Relaxed point defects in SrNaSb (P-62m)

Each is one defect in a periodic cell, named by the atoms that it adds and removes. Nearby atoms may have rearranged, and its site needn't be the most stable one. Unless it was free, the lattice is the bulk crystal's, which may come from another functional.

Sb in place of one Na atom (Na17Sb19Sr18, charge +1, atomic moments summing to 0.4 μB), relaxed in r2SCAN:
54
Lattice="0 0 9.7349 12.3867 7.1514 0 0 14.3029 0" pbc="T T T"
Sb 4.124 7.141 0.002
Sr 8.849 7.151 0.011
Sr 9.983 11.312 0.004
Sr 9.965 17.285 0.002
Sb 2.378 14.272 2.233
Sb 0.012 4.745 2.434
Sb 8.198 4.745 2.434
Na 3.11 5.435 2.433
Na 6.092 7.151 2.431
Na 3.108 8.86 2.437
Na 11.372 8.861 2.445
Sb 0.017 9.576 2.436
Sb 8.201 9.555 2.439
Na 7.322 12.599 2.433
Na 10.29 14.304 2.433
Na 7.324 16.004 2.431
Sb 4.214 16.659 2.45
Na 11.379 19.757 2.441
Sb 4.217 11.922 2.46
Sr 1.679 2.923 4.867
Sr 5.874 4.19 4.939
Sb 4.129 7.141 4.868
Sr 0.684 7.157 4.878
Sr 8.862 7.153 4.875
Sb 12.243 7.16 4.935
Sr 5.87 10.115 4.94
Sr 9.985 11.306 4.87
Sr 1.687 11.399 4.868
Sb 8.284 14.292 4.874
Sr 9.973 17.3 4.873
Sr 4.873 14.305 4.957
Sb 4.121 2.38 7.302
Sb 8.23 4.767 7.303
Na 3.102 5.424 7.306
Na 6.092 7.151 7.3
Na 3.104 8.882 7.305
Na 11.31 8.921 7.304
Sb 8.23 9.532 7.31
Sb 0.001 9.564 7.305
Sb 4.113 11.93 7.303
Sb 12.384 11.904 7.297
Na 7.307 12.565 7.305
Na 1.95 14.311 7.317
Na 10.274 14.301 7.299
Na 7.306 16.031 7.302
Na 11.312 19.706 7.31
Sr 4.908 14.306 9.628
Sr 1.695 2.964 9.718
Sr 5.872 4.186 9.671
Sr 0.671 7.157 9.725
Sb 12.265 7.178 9.705
Sr 5.864 10.121 9.68
Sr 1.701 11.368 9.715
Sb 8.301 14.29 9.73

Sb in place of one Na atom (Na17Sb19Sr18, charge -1, atomic moments summing to 0.4 μB), loosely relaxed in r2SCAN:
54
Lattice="0 0 9.7349 12.3867 7.1514 0 0 14.3029 0" pbc="T T T"
Sr 1.743 2.946 0
Sb 4.138 7.118 0.005
Sr 8.757 7.158 0.033
Sr 5.854 10.136 0.011
Sr 10.004 11.265 0.009
Sr 4.865 14.303 0.009
Sb 8.343 14.283 0.009
Sr 10.007 17.309 0.009
Sr 1.76 11.513 0.101
Sb 2.014 14.498 1.702
Sb 0.017 4.757 2.438
Sb 0.033 9.573 2.44
Na 7.343 12.564 2.448
Na 10.31 14.306 2.448
Na 7.363 16.018 2.431
Na 3.136 5.417 2.479
Na 6.099 7.148 2.48
Na 11.427 8.799 2.466
Na 3.145 8.876 2.458
Sb 8.259 9.532 2.463
Sb 4.302 11.82 2.502
Sb 4.324 16.749 2.469
Sb 8.25 19.061 2.451
Na 11.414 19.803 2.459
Sr 1.698 2.708 4.692
Sr 1.708 11.511 4.788
Sr 4.837 14.291 4.837
Sr 5.867 4.17 4.925
Sb 4.139 7.141 4.89
Sr 0.706 7.158 4.898
Sr 8.871 7.159 4.913
Sr 5.869 10.116 4.93
Sr 10.002 11.29 4.878
Sb 8.31 14.295 4.879
Sr 10.02 17.327 4.887
Sb 12.137 7.099 5.036
Sb 0.015 4.744 7.284
Sb 8.208 4.738 7.319
Na 3.116 5.361 7.255
Na 6.091 7.149 7.299
Na 3.119 8.926 7.305
Na 11.288 8.935 7.281
Sb 0.035 9.57 7.315
Sb 8.205 9.554 7.332
Sb 4.11 11.952 7.312
Na 7.284 12.584 7.317
Na 10.295 14.302 7.306
Na 7.282 16.003 7.315
Sb 4.122 16.648 7.274
Na 11.29 19.664 7.332
Na 1.918 14.311 7.413
Sb 12.033 7.186 9.642
Sr 5.852 4.154 9.709
Sr 0.691 7.17 9.716

Sb in place of one Na atom (Na17Sb19Sr18, charge -3, atomic moments summing to 0.3 μB), loosely relaxed in r2SCAN:
54
Lattice="0 0 9.7349 12.3867 7.1514 0 0 14.3029 0" pbc="T T T"
Sr 8.782 7.15 0.021
Sr 10.041 11.255 0.015
Sb 8.351 14.291 0.013
Sr 10.03 17.346 0.016
Sr 1.761 2.716 0.185
Sr 1.77 11.584 0.168
Sr 4.771 14.298 0.158
Sb 1.846 14.289 1.984
Na 6.095 7.142 2.434
Na 11.381 8.779 2.439
Sb 8.28 9.516 2.444
Sb 0.046 9.563 2.45
Na 7.409 12.539 2.439
Na 10.343 14.297 2.436
Na 7.413 16.058 2.431
Sb 8.3 19.083 2.443
Na 11.392 19.843 2.44
Sb 4.463 2.599 2.468
Sb 0.035 4.742 2.453
Na 3.147 5.417 2.484
Na 3.16 8.882 2.473
Sb 4.457 11.716 2.465
Sr 1.763 2.444 4.51
Sr 1.769 11.862 4.517
Sr 4.846 14.303 4.747
Sr 5.872 4.177 4.921
Sb 4.158 7.144 4.906
Sr 0.712 7.156 4.918
Sr 8.789 7.152 4.901
Sr 5.855 10.137 4.921
Sr 10.063 11.237 4.883
Sb 8.359 14.297 4.872
Sr 10.057 17.372 4.884
Sb 11.933 7.167 5.059
Sb 0.003 4.76 7.323
Na 3.074 5.298 7.277
Na 6.061 7.15 7.326
Na 3.073 8.999 7.276
Na 11.28 8.968 7.312
Sb 0.011 9.571 7.327
Sb 8.183 9.574 7.33
Sb 4.104 11.985 7.298
Na 7.256 12.612 7.318
Na 1.888 14.303 7.322
Na 10.302 14.306 7.313
Na 7.257 15.992 7.314
Sb 4.114 16.622 7.305
Sb 8.188 19.029 7.325
Na 11.274 19.664 7.323
Sb 11.983 7.176 9.597
Sr 5.847 4.174 9.72
Sb 4.126 7.139 9.726
Sr 0.714 7.152 9.715
Sr 5.837 10.14 9.724

Sb in place of one Sr atom (Na18Sb19Sr17, charge -1), relaxed in r2SCAN:
54
Lattice="0 0 9.7349 12.3867 7.1514 0 0 14.3029 0" pbc="T T T"
Sb 4.155 7.137 0.001
Sr 5.812 10.171 0.008
Sr 1.806 11.49 0.007
Sb 8.892 14.281 0.001
Na 7.23 12.694 2.211
Na 7.234 15.882 2.176
Na 2.043 14.291 2.256
Na 3.121 5.414 2.397
Na 6.118 7.132 2.436
Na 3.144 8.875 2.426
Sb 8.233 9.55 2.433
Sb 4.13 16.685 2.418
Sb 8.241 19.028 2.425
Sb 0.036 4.713 2.47
Na 11.344 8.848 2.454
Sb 0.063 9.571 2.479
Sb 4.133 11.915 2.475
Na 11.362 19.727 2.456
Na 10.352 14.298 2.587
Sr 4.814 14.263 4.85
Sr 1.666 2.93 4.855
Sr 5.944 4.074 4.863
Sr 0.79 7.147 4.869
Sb 4.187 7.088 4.872
Sr 8.895 7.15 4.864
Sr 5.892 10.212 4.861
Sr 9.937 11.337 4.866
Sr 1.727 11.372 4.866
Sb 8.17 14.294 4.862
Sr 9.955 17.255 4.869
Sb 12.381 21.438 4.858
Na 10.353 14.301 7.147
Sb 0.041 4.714 7.255
Na 3.12 5.418 7.34
Na 6.119 7.146 7.295
Na 11.339 8.849 7.271
Na 3.144 8.878 7.32
Sb 0.067 9.571 7.265
Sb 8.23 9.555 7.301
Sb 4.143 11.955 7.296
Sb 4.109 16.663 7.278
Sb 8.23 19.027 7.296
Na 11.352 19.719 7.271
Na 1.984 14.278 7.416
Na 7.239 12.697 7.522
Na 7.227 15.872 7.556
Sb 4.412 14.692 9.607
Sr 1.717 2.811 9.729
Sr 5.845 4.147 9.732
Sr 0.489 7.148 9.733
Sr 8.837 7.146 9.73
Sb 12.167 7.131 9.726
Sr 10.08 11.251 9.73
Sr 10.098 17.33 9.731

Sb in place of one Sr atom (Na18Sb19Sr17, charge -3), loosely relaxed in r2SCAN:
54
Lattice="0 0 9.7349 12.3867 7.1514 0 0 14.3029 0" pbc="T T T"
Sb 4.579 15.658 0.015
Na 2.363 14.299 2.053
Na 7.094 15.924 2.114
Na 7.115 12.702 2.172
Na 6.105 7.137 2.414
Na 3.085 8.811 2.45
Na 11.434 8.81 2.432
Sb 8.262 9.508 2.409
Sb 8.288 19.052 2.402
Na 11.457 19.7 2.441
Na 3.096 5.393 2.502
Sb 0.001 9.513 2.47
Sb 4.103 11.734 2.488
Sb 12.374 11.873 2.473
Na 10.274 14.269 2.572
Sb 4.09 2.478 2.824
Sr 1.587 2.864 4.869
Sr 5.929 4.187 4.867
Sr 0.728 7.124 4.863
Sr 8.962 7.142 4.861
Sb 4.157 7.151 4.855
Sr 5.847 10.151 4.858
Sr 1.757 11.314 4.871
Sr 9.902 11.305 4.857
Sr 4.783 14.271 4.867
Sb 8.158 14.256 4.854
Sr 9.924 17.246 4.865
Sb 12.382 21.367 4.864
Sb 4.091 2.484 6.904
Na 10.275 14.27 7.146
Na 3.097 5.396 7.217
Sb 4.114 11.734 7.242
Sb 12.371 11.878 7.248
Na 6.097 7.153 7.3
Na 3.088 8.812 7.273
Na 11.443 8.81 7.296
Sb 0.001 9.511 7.264
Sb 8.264 9.512 7.314
Sb 8.277 19.056 7.311
Na 11.45 19.702 7.286
Na 7.145 12.671 7.523
Na 7.081 15.911 7.61
Na 2.389 14.302 7.695
Sr 1.84 2.966 9.731
Sr 5.816 4.231 9.723
Sr 0.417 7.097 9.73
Sb 4.008 7.105 9.728
Sr 8.962 7.131 9.727
Sr 5.775 10.123 9.732
Sr 10.069 11.229 9.731
Sr 1.81 11.313 9.728
Sb 8.838 14.238 9.727
Sr 10.051 17.285 9.726
Sb 12.318 21.4 9.727

Sb in place of one Sr atom (Na18Sb19Sr17, charge -5), relaxed in r2SCAN:
54
Lattice="0 0 9.7349 12.3867 7.1514 0 0 14.3029 0" pbc="T T T"
Sb 5.452 14.406 0.077
Na 2.742 14.308 1.776
Na 7.106 12.758 2.122
Na 7.153 15.882 2.184
Na 6.049 7.131 2.336
Sb 8.229 4.757 2.397
Na 11.432 8.833 2.424
Sb 8.224 9.528 2.39
Na 11.427 19.747 2.433
Na 3.016 5.506 2.468
Na 3.04 8.809 2.476
Sb 12.336 11.885 2.491
Sb 12.358 16.706 2.507
Sb 3.955 2.692 2.635
Sb 3.992 11.644 2.61
Na 10.302 14.297 2.665
Sr 5.777 4.201 4.843
Sr 4.735 14.327 4.795
Sr 1.619 2.883 4.861
Sr 0.738 7.144 4.864
Sr 8.866 7.148 4.859
Sb 12.235 7.13 4.851
Sb 4.166 7.158 4.86
Sr 5.796 10.142 4.862
Sr 9.873 11.288 4.862
Sr 1.652 11.403 4.862
Sb 8.122 14.263 4.871
Sr 9.873 17.308 4.869
Sb 3.998 2.653 7.058
Sb 3.999 11.647 7.103
Na 10.3 14.294 7.061
Na 3.037 5.481 7.247
Na 3.044 8.806 7.244
Sb 12.347 11.881 7.232
Sb 12.358 16.703 7.223
Sb 8.219 4.756 7.312
Na 11.442 8.827 7.295
Sb 8.226 9.538 7.328
Na 11.44 19.751 7.285
Na 6.053 7.143 7.371
Na 7.061 12.794 7.634
Na 7.099 15.864 7.573
Na 2.889 14.3 8.026
Sr 1.809 2.954 9.724
Sr 5.693 3.808 9.732
Sr 0.349 7.139 9.726
Sb 3.981 7.145 9.723
Sr 8.9 7.141 9.72
Sr 5.695 10.394 9.733
Sr 1.797 11.313 9.725
Sr 10.043 11.262 9.72
Sb 9.233 14.308 9.73
Sr 10.05 17.345 9.723
Sb 12.368 21.426 9.722

Sb in place of one Sr atom (Na18Sb19Sr17, charge -2, atomic moments summing to 0.4 μB), relaxed in r2SCAN:
54
Lattice="0 0 9.7349 12.3867 7.1514 0 0 14.3029 0" pbc="T T T"
Sb 8.82 14.243 0
Na 2.243 14.279 2.142
Na 7.163 12.671 2.224
Na 7.158 15.918 2.161
Na 6.112 7.142 2.419
Na 3.111 8.836 2.439
Na 11.414 8.816 2.434
Sb 8.26 9.516 2.419
Sb 8.273 19.046 2.408
Na 3.08 5.438 2.456
Sb 0.013 9.517 2.471
Sb 4.114 11.787 2.491
Sb 12.381 11.865 2.466
Na 11.439 19.704 2.451
Na 10.283 14.265 2.574
Sb 4.085 2.495 2.664
Sr 1.601 2.907 4.864
Sr 5.944 4.167 4.862
Sr 0.741 7.122 4.866
Sb 4.159 7.122 4.859
Sr 8.959 7.132 4.862
Sr 5.851 10.147 4.862
Sr 1.756 11.32 4.867
Sr 9.908 11.315 4.864
Sb 0.034 14.244 4.863
Sr 4.772 14.248 4.86
Sb 8.148 14.278 4.861
Sr 9.925 17.258 4.866
Sb 4.085 2.493 7.05
Sb 4.123 11.787 7.238
Na 10.285 14.271 7.154
Na 3.081 5.439 7.263
Na 6.106 7.15 7.301
Na 3.114 8.837 7.285
Na 11.404 8.814 7.283
Sb 0.015 9.518 7.264
Sb 8.255 9.518 7.307
Sb 12.38 11.869 7.255
Sb 8.264 19.049 7.306
Na 11.437 19.702 7.276
Na 7.168 12.666 7.503
Na 2.246 14.279 7.577
Na 7.156 15.917 7.578
Sr 1.766 2.909 9.726
Sr 5.85 4.189 9.725
Sr 0.445 7.102 9.728
Sb 4.065 7.115 9.73
Sr 8.932 7.127 9.726
Sb 12.295 7.105 9.725
Sr 5.786 10.146 9.731
Sr 10.069 11.229 9.726
Sr 1.816 11.344 9.729
Sb 4.59 15.434 9.731
Sr 10.053 17.299 9.727

Na in place of one Sb atom (Na19Sb17Sr18, charge -2, atomic moments summing to 0.4 μB), loosely relaxed in r2SCAN:
54
Lattice="0 0 9.7349 12.3867 7.1514 0 0 14.3029 0" pbc="T T T"
Sr 10.069 17.44 0.001
Na 3.137 8.869 2.445
Na 11.37 8.915 2.407
Na 7.257 12.575 2.413
Na 2.051 14.306 2.404
Na 10.252 14.304 2.407
Na 7.263 16.016 2.428
Na 11.354 19.675 2.411
Sb 4.164 2.408 2.467
Sb 8.206 4.742 2.474
Sb 0.006 4.793 2.46
Na 3.139 5.429 2.462
Na 6.118 7.143 2.454
Sb 0.022 9.486 2.464
Sb 8.236 9.543 2.457
Sb 4.156 11.889 2.457
Sb 0.005 0.004 4.866
Sr 1.708 2.949 4.861
Sr 5.845 4.18 4.865
Sr 8.98 7.148 4.868
Sr 0.687 7.152 4.865
Sb 4.129 7.15 4.863
Sr 5.853 10.132 4.866
Sr 9.971 11.338 4.866
Sr 1.701 11.351 4.865
Sr 4.837 14.31 4.865
Sb 8.264 14.284 4.861
Sr 9.962 17.262 4.866
Sb 4.175 2.412 7.258
Sb 8.214 4.749 7.257
Sb 0.003 4.801 7.267
Na 3.143 5.431 7.269
Na 6.118 7.148 7.267
Na 3.137 8.871 7.283
Na 11.372 8.917 7.326
Sb 0.011 9.486 7.267
Sb 8.236 9.54 7.269
Sb 4.154 11.884 7.269
Na 7.258 12.572 7.312
Na 2.047 14.31 7.326
Na 10.248 14.306 7.301
Na 7.268 16.023 7.301
Na 11.355 19.67 7.319
Sr 1.794 3.068 9.733
Sr 5.884 4.12 9.731
Sb 4.143 7.126 9.731
Sr 8.888 7.113 9.725
Sr 0.655 7.158 9.733
Sr 5.864 10.157 9.727
Sr 10.043 11.211 9.728
Sr 1.693 11.339 9.73
Na 0.001 14.287 9.732
Sr 4.665 14.303 9.727
Sb 8.258 14.298 9.728

Na in place of one Sb atom (Na19Sb17Sr18, charge -4), relaxed in r2SCAN:
54
Lattice="0 0 9.7349 12.3867 7.1514 0 0 14.3029 0" pbc="T T T"
Sr 5.849 4.139 0.017
Sr 0.721 7.137 0.019
Sr 5.865 10.128 0.011
Sr 1.716 11.282 0.015
Sr 4.782 14.32 0.007
Sr 10.004 17.289 0.001
Sb 8.269 4.776 2.434
Na 6.151 7.141 2.417
Na 3.111 8.791 2.43
Na 11.401 8.861 2.386
Sb 8.213 9.516 2.416
Sb 0.008 9.599 2.447
Sb 4.133 11.912 2.433
Na 12.372 11.922 2.419
Na 7.327 12.601 2.432
Na 10.23 14.314 2.397
Na 1.942 14.356 2.418
Na 7.255 16.043 2.442
Sb 4.169 16.642 2.441
Na 3.145 5.423 2.458
Na 11.389 19.72 2.457
Sr 5.874 10.128 4.846
Sr 9.994 11.346 4.845
Sr 4.808 14.324 4.844
Sr 1.67 2.975 4.877
Sr 5.852 4.15 4.863
Sr 0.692 7.138 4.871
Sb 4.25 7.163 4.898
Sr 8.963 7.195 4.85
Sr 1.715 11.307 4.851
Sb 8.226 14.38 4.881
Sr 9.998 17.291 4.87
Sb 12.368 21.377 4.885
Sb 4.093 2.386 7.298
Sb 0.002 4.773 7.304
Sb 8.257 4.771 7.295
Na 3.13 5.425 7.307
Na 6.185 7.173 7.313
Na 3.176 8.866 7.318
Na 11.409 8.884 7.302
Sb 0.029 9.495 7.309
Sb 8.292 9.581 7.295
Sb 4.123 11.9 7.293
Na 7.234 12.615 7.282
Na 1.975 14.251 7.293
Na 10.251 14.29 7.309
Na 7.205 16.074 7.267
Na 11.389 19.656 7.263
Sr 1.681 2.998 9.727
Sb 4.244 7.118 9.727
Sr 8.925 7.183 9.727
Sr 9.968 11.395 9.71
Sb 8.125 14.39 9.682
Sb 12.353 21.276 9.687

Na in place of one Sb atom (Na19Sb17Sr18, charge -1, atomic moments summing to 0.2 μB), relaxed in r2SCAN:
54
Lattice="0 0 9.7349 12.3867 7.1514 0 0 14.3029 0" pbc="T T T"
Sr 8.786 7.121 0.004
Na -0.001 14.3 0.002
Sr 10.047 17.404 0.001
Na 3.139 8.855 2.44
Na 11.346 8.945 2.427
Sb 4.14 11.89 2.45
Na 7.253 12.583 2.414
Na 2.091 14.317 2.413
Na 10.245 14.3 2.411
Na 7.263 16.014 2.425
Na 11.323 19.64 2.409
Sb 4.161 2.407 2.463
Sb 8.206 4.744 2.471
Sb 0.005 4.786 2.452
Na 3.141 5.433 2.463
Na 6.107 7.143 2.459
Sb 0.019 9.493 2.462
Sb 8.235 9.544 2.457
Sr 1.729 2.988 4.858
Sr 5.847 4.17 4.865
Sr 0.678 7.15 4.864
Sb 4.128 7.154 4.861
Sr 8.933 7.154 4.87
Sr 5.859 10.14 4.867
Sr 1.733 11.302 4.865
Sr 9.96 11.355 4.865
Sb 0.006 14.282 4.868
Sr 4.862 14.308 4.864
Sb 8.264 14.287 4.861
Sr 9.955 17.244 4.866
Sb 4.175 2.417 7.259
Sb 0.003 4.801 7.267
Sb 8.219 4.753 7.262
Na 3.147 5.44 7.259
Na 6.111 7.148 7.265
Na 3.145 8.862 7.281
Na 11.356 8.958 7.312
Sb 0.02 9.505 7.277
Sb 8.24 9.538 7.278
Sb 4.15 11.888 7.271
Na 7.263 12.577 7.307
Na 2.101 14.326 7.316
Na 10.247 14.315 7.302
Na 7.27 16.022 7.304
Na 11.329 19.643 7.324
Sr 1.835 3.137 9.723
Sr 5.881 4.116 9.73
Sb 4.142 7.126 9.73
Sr 0.651 7.154 9.732
Sr 5.867 10.161 9.728
Sr 1.77 11.219 9.733
Sr 10.03 11.235 9.728
Sr 4.696 14.307 9.725
Sb 8.259 14.295 9.728

Na in place of one Sb atom (Na19Sb17Sr18, charge -3, atomic moments summing to 0.2 μB), loosely relaxed in r2SCAN:
54
Lattice="0 0 9.7349 12.3867 7.1514 0 0 14.3029 0" pbc="T T T"
Sr 1.733 2.999 0.003
Sr 10.08 17.446 0
Na 3.135 5.416 2.449
Na 6.127 7.139 2.445
Na 3.136 8.864 2.45
Na 11.362 8.93 2.369
Na 7.254 12.58 2.413
Na 2.05 14.303 2.368
Na 10.255 14.305 2.407
Na 7.26 16.017 2.42
Na 11.37 19.686 2.375
Sb 4.165 2.408 2.472
Sb 8.211 4.743 2.475
Sb 0.006 4.814 2.474
Sb 0.023 9.482 2.478
Sb 8.214 9.562 2.476
Sb 4.164 11.886 2.47
Sr 1.693 2.938 4.862
Sr 5.851 4.172 4.865
Sb 4.135 7.13 4.864
Sr 0.697 7.153 4.869
Sr 9.007 7.159 4.867
Sr 5.846 10.121 4.861
Sr 9.966 11.343 4.865
Sr 1.694 11.374 4.866
Sb 0.012 14.295 4.867
Sr 4.825 14.308 4.865
Sb 8.257 14.298 4.861
Sr 9.972 17.274 4.867
Sb 8.213 9.55 7.249
Sb 4.163 11.871 7.249
Sb 4.176 2.412 7.254
Sb 8.219 4.752 7.257
Na 3.138 5.418 7.283
Na 6.125 7.142 7.278
Na 3.136 8.868 7.279
Sb 0.013 9.49 7.26
Sb 12.383 11.971 7.252
Na 7.257 12.571 7.314
Na 10.25 14.314 7.304
Na 7.269 16.028 7.302
Na 11.361 8.929 7.356
Na 2.047 14.301 7.36
Na 11.369 19.681 7.357
Sr 5.885 4.113 9.731
Sb 4.134 7.132 9.732
Sr 0.647 7.151 9.734
Sr 8.935 7.153 9.722
Na 12.383 7.158 9.732
Sr 5.868 10.157 9.727
Sr 10.061 11.173 9.73
Sr 1.719 11.326 9.73
Sr 4.636 14.295 9.727
Sb 8.255 14.295 9.727

Sr in place of one Sb atom (Na18Sb17Sr19, charge +1, atomic moments summing to 0.4 μB), loosely relaxed in r2SCAN:
54
Lattice="0 0 9.7349 12.3867 7.1514 0 0 14.3029 0" pbc="T T T"
Sr 0.39 0.66 0.033
Sr 8.817 7.174 0.009
Sb 0.001 4.723 2.427
Sb 8.218 4.746 2.447
Na 6.072 7.117 2.415
Na 3.121 8.809 2.425
Sb 0 9.484 2.449
Sb 4.149 11.848 2.441
Na 7.258 12.569 2.38
Na 10.231 14.286 2.405
Na 7.274 16.004 2.405
Sb 4.115 16.675 2.44
Na 11.327 19.612 2.434
Sb 8.165 9.533 2.456
Na 3.158 5.451 2.63
Na 11.148 9.005 2.713
Na 2.235 14.203 2.736
Sb 12.343 21.372 4.85
Sr 1.705 2.949 4.861
Sr 5.857 4.143 4.867
Sr 0.653 7.141 4.859
Sr 8.815 7.124 4.872
Sb 4.161 7.183 4.863
Sr 5.838 10.114 4.863
Sr 1.739 11.199 4.858
Sr 9.865 11.4 4.867
Sr 4.958 14.268 4.866
Sb 8.275 14.309 4.861
Sr 9.975 17.267 4.868
Na 11.183 8.993 7.02
Na 2.214 14.19 7.004
Na 3.149 5.458 7.097
Sb 8.233 4.756 7.285
Na 6.074 7.118 7.306
Na 3.127 8.811 7.299
Sb 0.006 9.492 7.28
Sb 8.182 9.522 7.283
Sb 4.156 11.845 7.266
Sb 12.379 11.876 7.28
Na 10.233 14.288 7.314
Na 7.279 16.008 7.319
Sb 4.122 16.675 7.278
Na 11.35 19.631 7.315
Na 7.26 12.564 7.354
Sr 2.2 3.769 9.72
Sr 5.96 4.076 9.727
Sb 4.011 6.955 9.73
Sr 0.545 7.194 9.727
Sr 5.842 10.123 9.726
Sr 1.796 11.2 9.726
Sr 9.985 11.203 9.729
Sr 4.709 14.264 9.724
Sb 8.265 14.295 9.729
Sr 10.017 17.327 9.731

Sr in place of one Sb atom (Na18Sb17Sr19, charge +3), loosely relaxed in r2SCAN:
54
Lattice="0 0 9.7349 12.3867 7.1514 0 0 14.3029 0" pbc="T T T"
Sr 5.819 10.171 0.01
Sr 1.749 11.348 0.023
Sr 4.849 14.238 0.016
Sb 8.258 14.304 0.005
Sr 9.956 17.297 0
Sb 3.806 2.546 2.429
Sr 0.334 4.316 2.409
Sb 8.238 4.778 2.426
Na 3.578 5.574 2.432
Na 6.231 7.267 2.434
Na 11.148 8.408 2.435
Na 3.136 8.881 2.433
Sb 0.027 9.395 2.436
Sb 8.394 9.656 2.433
Sb 4.126 11.943 2.429
Na 7.282 12.591 2.431
Na 1.946 14.323 2.43
Na 10.143 14.428 2.432
Na 7.186 16.06 2.425
Na 11.409 19.59 2.431
Sr 1.749 11.344 4.839
Sr 4.842 14.243 4.842
Sr 5.893 4.193 4.876
Sr 8.894 7.121 4.897
Sb 4.151 7.181 4.89
Sr 5.815 10.164 4.853
Sb 8.252 14.307 4.859
Sr 9.956 17.299 4.863
Sb 12.374 21.434 4.877
Sr 0.745 7.34 5.076
Sr 9.779 11.306 5.088
Sr 1.859 2.764 5.24
Sb 0.013 4.759 7.312
Sb 8.249 4.765 7.296
Na 3.205 5.45 7.301
Na 6.119 7.141 7.296
Na 11.317 8.821 7.302
Na 3.228 8.962 7.292
Sb 8.166 9.502 7.299
Sb 0.013 9.645 7.299
Sb 4.132 11.924 7.296
Na 7.163 12.639 7.309
Na 1.981 14.103 7.297
Na 10.239 14.357 7.302
Na 7.347 16.029 7.3
Sb 4.296 16.596 7.295
Na 11.345 19.735 7.301
Sr 1.871 2.745 9.355
Sr 0.757 7.355 9.521
Sr 9.781 11.299 9.504
Sr 5.891 4.193 9.719
Sr 8.901 7.125 9.7
Sb 12.374 7.144 9.72
Sb 4.158 7.192 9.71

Sr in place of one Sb atom (Na18Sb17Sr19, charge +5), relaxed in r2SCAN:
54
Lattice="0 0 9.7349 12.3867 7.1514 0 0 14.3029 0" pbc="T T T"
Sr 8.999 7.081 0.016
Sr 5.858 10.08 0.005
Sr 1.848 11.279 0.01
Sb 0.058 14.188 0.005
Sb 8.378 14.269 0.049
Sb 3.884 2.427 2.432
Na 3.342 5.453 2.431
Na 6.227 7.138 2.431
Na 11.473 8.637 2.429
Na 3.187 8.798 2.43
Sb 8.631 9.762 2.431
Sb 4.161 11.856 2.423
Na 7.169 12.515 2.441
Sr 10.441 13.418 2.429
Na 2.019 14.21 2.426
Na 6.728 15.84 2.436
Na 9.312 16.201 2.426
Sb 12.381 16.232 2.434
Sb 8.313 19.007 2.428
Na 11.45 19.563 2.43
Sr 8.991 7.086 4.841
Sr 1.845 11.276 4.839
Sb 8.374 14.266 4.815
Sr 5.919 4.129 4.861
Sb 4.226 7.106 4.861
Sr 5.864 10.092 4.852
Sb 0.056 14.183 4.85
Sr 4.798 14.191 4.908
Sr 1.871 2.744 5.082
Sr 0.928 7.277 5.144
Sr 10.113 17.39 5.108
Sr 9.819 11.117 5.24
Sb 0.056 4.693 7.295
Na 3.303 5.332 7.301
Na 6.158 7.039 7.293
Na 11.426 8.678 7.294
Na 3.375 8.889 7.293
Sb 8.163 9.37 7.301
Sb 0.161 9.598 7.295
Sb 4.199 11.866 7.295
Na 7.203 12.609 7.299
Na 2.029 14.111 7.29
Na 10.337 14.302 7.301
Na 7.341 15.987 7.3
Sb 4.262 16.572 7.295
Sb 8.297 19.058 7.294
Na 11.48 19.76 7.299
Sr 0.924 7.278 9.445
Sr 9.823 11.115 9.355
Sr 1.874 2.745 9.508
Sr 10.118 17.4 9.484
Sr 5.917 4.128 9.729
Sb 4.22 7.105 9.728
Sr 4.792 14.197 9.684

Sr in place of one Sb atom (Na18Sb17Sr19, charge -1, atomic moments summing to 0.4 μB), relaxed in r2SCAN:
54
Lattice="0 0 9.7349 12.3867 7.1514 0 0 14.3029 0" pbc="T T T"
Sr 0.636 7.171 0.001
Sr 10.046 11.21 0.003
Sr 10.082 17.458 0.002
Na 7.269 12.577 2.387
Na 10.247 14.307 2.384
Na 7.266 16.007 2.399
Sb 4.165 2.404 2.457
Sb 8.194 4.734 2.481
Sb 0.012 4.828 2.472
Na 3.151 5.448 2.484
Na 6.103 7.145 2.471
Na 3.136 8.846 2.463
Sb 0.015 9.489 2.471
Sb 8.238 9.543 2.466
Sb 4.175 11.876 2.47
Na 11.336 9.027 2.591
Na 2.156 14.302 2.572
Na 11.3 19.582 2.559
Sr 1.738 2.985 4.861
Sr 5.844 4.161 4.863
Sr 8.928 7.146 4.875
Sr 0.676 7.161 4.87
Sb 4.132 7.151 4.864
Sr 5.87 10.134 4.86
Sr 1.731 11.291 4.862
Sr 9.935 11.407 4.857
Sb 0.002 14.278 4.904
Sr 4.91 14.309 4.863
Sb 8.262 14.283 4.863
Sr 9.932 17.2 4.859
Na 11.298 9.051 7.122
Sb 4.193 2.42 7.246
Sb 8.194 4.731 7.249
Na 2.187 14.314 7.174
Na 11.269 19.547 7.156
Sb 0.006 4.816 7.26
Na 3.152 5.446 7.251
Na 6.097 7.148 7.253
Na 3.141 8.848 7.263
Sb 0.013 9.479 7.26
Sb 8.224 9.546 7.272
Sb 4.172 11.874 7.252
Na 7.269 12.574 7.348
Na 10.239 14.297 7.339
Na 7.273 16.006 7.326
Sr 1.88 3.257 9.73
Sr 5.883 4.108 9.728
Sb 4.134 7.128 9.733
Sr 8.654 7.131 9.732
Sr 12.351 7.198 9.686
Sr 5.883 10.158 9.733
Sr 1.857 11.113 9.732
Sr 4.641 14.3 9.721
Sb 8.259 14.297 9.732
